Relaxed structures from a DFT study of HfCl4 adsorbed on Ir(111), with a quarter layer of O in fcc hollows (2×2)

They can include metastable forms and reference structures, such as a clean host or a free molecule. Learned potentials proposed many of the starting structures, and made any amorphous part.

A slab (Cl4HfIr64O4), relaxed in r2SCAN+rVV10 with the first 32 atoms held:
73
Lattice="10.8437 0 0 -5.4218 9.3909 0 0 0 29" pbc="T T F"
Ir 0 1.565 5
Ir 2.711 1.565 5
Ir 5.422 1.565 5
Ir 8.133 1.565 5
Ir -1.355 3.913 5
Ir 1.355 3.913 5
Ir 4.066 3.913 5
Ir 6.777 3.913 5
Ir -2.711 6.261 5
Ir 0 6.261 5
Ir 2.711 6.261 5
Ir 5.422 6.261 5
Ir -4.066 8.608 5
Ir -1.355 8.608 5
Ir 1.355 8.608 5
Ir 4.066 8.608 5
Ir 1.355 0.783 7.213
Ir 4.066 0.783 7.213
Ir 6.777 0.783 7.213
Ir 9.488 0.783 7.213
Ir 0 3.13 7.213
Ir 2.711 3.13 7.213
Ir 5.422 3.13 7.213
Ir 8.133 3.13 7.213
Ir -1.355 5.478 7.213
Ir 1.355 5.478 7.213
Ir 4.066 5.478 7.213
Ir 6.777 5.478 7.213
Ir -2.711 7.826 7.213
Ir 0 7.826 7.213
Ir 2.711 7.826 7.213
Ir 5.422 7.826 7.213
Ir -1.353 2.349 9.378
Ir 1.37 2.342 9.412
Ir 6.772 2.34 9.406
Ir 4.065 2.356 9.386
Ir -2.704 4.69 9.375
Ir 0.004 4.692 9.376
Ir 2.726 4.69 9.399
Ir 5.418 4.691 9.403
Ir -4.065 7.043 9.379
Ir 4.067 7.039 9.398
Ir -1.347 7.052 9.412
Ir 1.361 7.054 9.408
Ir -5.419 9.385 9.377
Ir -2.714 9.385 9.376
Ir 0.01 9.382 9.38
Ir 2.707 9.385 9.403
Ir 0.053 1.592 11.639
Ir 2.648 1.579 11.583
Ir 5.498 1.609 11.576
Ir 8.118 1.613 11.621
Ir -1.344 3.917 11.56
Ir 1.343 3.853 11.629
Ir 4.075 3.894 11.633
Ir 6.816 3.877 11.618
Ir -2.66 6.284 11.638
Ir -0.054 6.277 11.627
Ir 2.771 6.294 11.629
Ir 5.372 6.302 11.631
Ir -1.379 8.54 11.589
Ir 4.079 8.548 11.63
Ir -4.059 8.608 11.558
Ir 1.344 8.62 11.632
O 9.501 0.779 12.846
O 1.36 5.478 12.838
O 6.778 5.49 12.847
O 4.082 0.79 12.946
Cl 4.101 3.719 14.062
Cl 1.199 8.746 14.061
Hf 5.43 1.579 14.374
Cl 7.371 2.694 15.054
Cl 4.295 0.934 16.283

A slab (Cl4HfIr64O4), relaxed in rev-vdW-DF2 with the first 32 atoms held:
73
Lattice="10.9141 0 0 -5.4571 9.4519 0 0 0 29.1885" pbc="T T F"
Ir 0 1.575 5.033
Ir 2.729 1.575 5.033
Ir 5.457 1.575 5.033
Ir 8.186 1.575 5.033
Ir -1.364 3.938 5.033
Ir 1.364 3.938 5.033
Ir 4.092 3.938 5.033
Ir 6.821 3.938 5.033
Ir -2.729 6.302 5.033
Ir 0 6.302 5.033
Ir 2.729 6.302 5.033
Ir 5.457 6.302 5.033
Ir -4.092 8.664 5.033
Ir -1.364 8.664 5.033
Ir 1.364 8.664 5.033
Ir 4.092 8.664 5.033
Ir 1.364 0.788 7.26
Ir 4.092 0.788 7.26
Ir 6.821 0.788 7.26
Ir 9.55 0.788 7.26
Ir 0 3.15 7.26
Ir 2.729 3.15 7.26
Ir 5.457 3.15 7.26
Ir 8.186 3.15 7.26
Ir -1.364 5.514 7.26
Ir 1.364 5.514 7.26
Ir 4.092 5.514 7.26
Ir 6.821 5.514 7.26
Ir -2.729 7.877 7.26
Ir 0 7.877 7.26
Ir 2.729 7.877 7.26
Ir 5.457 7.877 7.26
Ir 4.093 2.362 9.441
Ir -2.72 4.718 9.441
Ir 2.73 4.721 9.439
Ir 5.454 4.721 9.437
Ir -4.095 7.097 9.447
Ir 1.366 7.09 9.44
Ir 0.005 9.448 9.437
Ir 2.732 9.45 9.437
Ir -1.359 2.374 9.47
Ir 1.365 2.36 9.464
Ir 6.828 2.37 9.478
Ir -0.005 4.72 9.464
Ir -1.37 7.082 9.472
Ir 4.106 7.084 9.478
Ir -5.443 9.447 9.461
Ir -2.734 9.447 9.464
Ir 4.1 3.938 11.632
Ir -2.656 6.343 11.649
Ir 1.374 8.668 11.634
Ir 0.055 1.606 11.702
Ir 2.682 1.615 11.704
Ir 5.503 1.596 11.71
Ir 8.136 1.587 11.699
Ir -1.377 3.95 11.705
Ir 1.377 3.882 11.703
Ir 6.797 3.874 11.659
Ir -0.012 6.347 11.694
Ir 2.776 6.327 11.711
Ir 5.395 6.313 11.655
Ir -4.085 8.644 11.706
Ir -1.327 8.631 11.691
Ir 4.077 8.612 11.701
O 4.093 0.799 12.939
O 9.555 0.788 12.934
O 1.376 5.509 12.939
O 6.833 5.52 13.034
Cl -1.53 4.084 14.147
Cl -4.057 8.455 14.15
Hf -2.737 6.303 14.484
Cl -0.805 7.418 15.202
Cl 7.014 5.629 16.375

A slab (Cl4HfIr64O4), relaxed in vdW-DF2 with the first 32 atoms held:
73
Lattice="11.2731 0 0 -5.6365 9.7628 0 0 0 30.1484" pbc="T T F"
Ir 0 1.627 5.198
Ir 2.818 1.627 5.198
Ir 5.637 1.627 5.198
Ir 8.455 1.627 5.198
Ir -1.409 4.068 5.198
Ir 1.409 4.068 5.198
Ir 4.227 4.068 5.198
Ir 7.045 4.068 5.198
Ir -2.818 6.509 5.198
Ir 0 6.509 5.198
Ir 2.818 6.509 5.198
Ir 5.637 6.509 5.198
Ir -4.227 8.949 5.198
Ir -1.409 8.949 5.198
Ir 1.409 8.949 5.198
Ir 4.227 8.949 5.198
Ir 1.409 0.814 7.499
Ir 4.227 0.814 7.499
Ir 7.045 0.814 7.499
Ir 9.864 0.814 7.499
Ir 0 3.254 7.499
Ir 2.818 3.254 7.499
Ir 5.637 3.254 7.499
Ir 8.455 3.254 7.499
Ir -1.409 5.695 7.499
Ir 1.409 5.695 7.499
Ir 4.227 5.695 7.499
Ir 7.045 5.695 7.499
Ir -2.818 8.136 7.499
Ir 0 8.136 7.499
Ir 2.818 8.136 7.499
Ir 5.637 8.136 7.499
Ir 8.459 0 9.739
Ir 4.226 2.439 9.74
Ir -2.809 4.875 9.742
Ir 2.82 4.876 9.737
Ir 5.633 4.878 9.736
Ir 1.409 7.325 9.739
Ir 0.007 9.758 9.735
Ir 1.406 2.439 9.769
Ir -1.405 2.451 9.774
Ir 7.049 2.453 9.779
Ir -0.006 4.876 9.768
Ir -4.229 7.328 9.751
Ir -1.418 7.317 9.768
Ir 4.24 7.318 9.777
Ir -5.622 9.757 9.764
Ir -2.825 9.759 9.769
Ir 4.237 4.07 12.004
Ir -2.7 6.576 12.043
Ir 1.426 8.957 12.002
Ir 0.104 1.687 12.106
Ir 2.733 1.692 12.112
Ir 5.716 1.678 12.123
Ir 8.345 1.679 12.106
Ir 1.422 3.972 12.11
Ir 7.016 3.971 12.057
Ir -1.427 4.082 12.077
Ir 2.906 6.549 12.123
Ir 5.536 6.536 12.053
Ir -0.047 6.584 12.089
Ir 4.216 8.834 12.107
Ir -4.219 8.922 12.078
Ir -1.366 8.878 12.087
O 9.859 0.813 13.218
O 4.229 0.82 13.264
O 1.415 5.701 13.263
O 7.072 5.712 13.399
Cl -1.665 4.224 14.667
Cl -4.222 8.654 14.669
Hf -3.004 6.405 15.026
Cl -1.054 7.53 15.815
Cl 7.006 5.674 16.87
